Relaxed surfaces of ScC2Re2 (P-3m1)

Miller indices refer to the conventional cell with roughly a = 3.0 Å, c = 7.5 Å. A slab's termination, or an adsorbate's site, needn't be the most stable one. Unless it was free, the lattice is the bulk crystal's, which may come from another functional.

A (01-12) slab (12 C, 12 Re and 6 Sc atoms), relaxed in r2SCAN:
30
Lattice="2.9597 0 0 0 9.1509 0 0 0 25.7485" pbc="T T F"
C 1.48 1.742 7.315
Sc 0 9.013 7.405
C 1.48 7.282 7.507
Re 0 3.049 7.663
Re 0 5.934 7.839
C 0 3.058 9.606
Sc 1.48 1.325 9.683
Re 1.48 4.609 9.668
Re 1.48 7.352 9.729
C 0 8.815 9.715
C 1.48 4.58 11.736
Sc 0 2.86 11.806
Re 0 6.069 11.758
C 1.48 1.145 11.898
Re 0 8.812 11.873
Sc 1.48 4.319 13.942
C 0 6.035 13.851
Re 1.48 7.518 13.876
Re 1.48 1.111 13.991
C 0 2.599 14.013
C 1.48 7.515 16.034
Re 0 8.979 16.02
Re 0 2.57 16.081
C 1.48 4.121 16.143
Sc 0 5.854 16.066
Re 1.48 1.246 17.91
Re 1.48 4.13 18.085
C 0 9.048 18.241
Sc 1.48 7.317 18.344
C 0 5.437 18.433

A (01-11) slab (12 C, 12 Re and 6 Sc atoms), relaxed in r2SCAN:
30
Lattice="2.9597 0 0 -1.4798 8.0019 0 0 0 28.5535" pbc="T T F"
C 0 5.938 7.766
Sc 1.48 7.632 7.996
Re 1.48 4.643 8.176
C 1.48 1.285 8.283
Re 0 2.506 8.862
Re 0 5.715 10.008
C 1.48 7.115 10.299
Sc 1.48 0.655 10.63
C 0 2.418 10.859
Re 1.48 3.873 11.391
Re 1.48 6.551 12.365
C 0 7.974 12.751
Sc 0 1.631 13.053
C 1.48 3.286 13.376
Re 0 4.723 13.797
Re 0 7.384 14.757
C 0 0.819 15.177
Sc 1.48 2.475 15.5
C 0 4.133 15.803
Re 1.48 5.556 16.188
Re 0 0.232 17.162
C 1.48 1.687 17.695
Sc 0 3.45 17.924
C 1.48 4.992 18.254
Re 0 6.392 18.546
Re 1.48 1.6 19.692
C 0 2.82 20.271
Re 1.48 7.464 20.378
Sc 1.48 4.475 20.558
C 0 6.169 20.788

A (0001) slab (8 C, 8 Re and 4 Sc atoms), relaxed in r2SCAN:
20
Lattice="2.9597 0 0 0 5.1263 0 0 0 30.0605" pbc="T T F"
Sc 0 0.01 7.678
C 1.48 4.238 8.92
C 0 1.702 8.951
Re 0 3.38 10.1
Re 1.48 0.881 10.172
Re 1.48 4.261 12.331
Re 0 1.717 12.352
C 1.48 0.85 13.561
C 0 3.421 13.556
Sc 0 0.002 15.023
Sc 1.48 2.561 15.038
C 0 1.714 16.499
C 1.48 4.268 16.505
Re 1.48 0.847 17.708
Re 0 3.428 17.73
Re 0 1.682 19.889
Re 1.48 4.31 19.96
C 1.48 0.862 21.11
C 0 3.452 21.14
Sc 1.48 2.553 22.383

A (10-10) slab (24 C, 24 Re and 12 Sc atoms), relaxed in r2SCAN:
60
Lattice="2.9597 0 0 0 15.1605 0 0 0 30.2789" pbc="T T F"
Sc 0 0.075 7.329
C 1.48 10.736 7.991
C 1.48 1.494 8.147
Re 1.48 12.719 8.351
Re 1.48 4.703 8.58
C 0 6.014 8.985
C 0 13.778 9.124
Re 0 2.511 9.158
Re 0 10.418 9.199
Sc 1.48 7.511 9.768
Sc 1.48 0.001 10.022
C 0 9.05 10.742
C 0 1.478 10.916
Re 0 4.861 10.873
Re 0 12.474 10.913
C 1.48 6.11 11.641
Re 1.48 10.241 11.747
C 1.48 13.686 11.737
Re 1.48 2.679 11.787
Sc 0 7.578 12.474
Sc 0 15.146 12.604
Re 1.48 4.903 13.412
C 1.48 9.034 13.395
Re 1.48 12.466 13.435
C 1.48 1.463 13.47
C 0 6.119 14.244
Re 0 2.691 14.31
Re 0 10.264 14.28
C 0 13.685 14.302
Sc 1.48 7.588 15.095
Sc 1.48 15.153 15.183
C 0 1.461 16.035
Re 0 4.889 15.969
C 0 9.056 15.977
Re 0 12.477 15.999
C 1.48 6.117 16.809
Re 1.48 10.274 16.844
Re 1.48 2.677 16.867
C 1.48 13.707 16.884
Sc 0 7.594 17.675
Sc 0 0.002 17.805
Re 1.48 4.901 18.492
C 1.48 9.054 18.542
Re 1.48 12.5 18.532
C 1.48 1.471 18.638
Re 0 2.719 19.406
C 0 6.103 19.363
Re 0 10.266 19.366
C 0 13.691 19.537
Sc 1.48 7.579 20.257
Sc 1.48 0.069 20.511
Re 0 5.069 21.121
Re 0 12.322 21.08
C 0 8.962 21.154
C 0 1.566 21.294
Re 1.48 2.877 21.698
Re 1.48 10.021 21.928
C 1.48 6.087 22.132
C 1.48 12.004 22.288
Sc 0 7.505 22.95
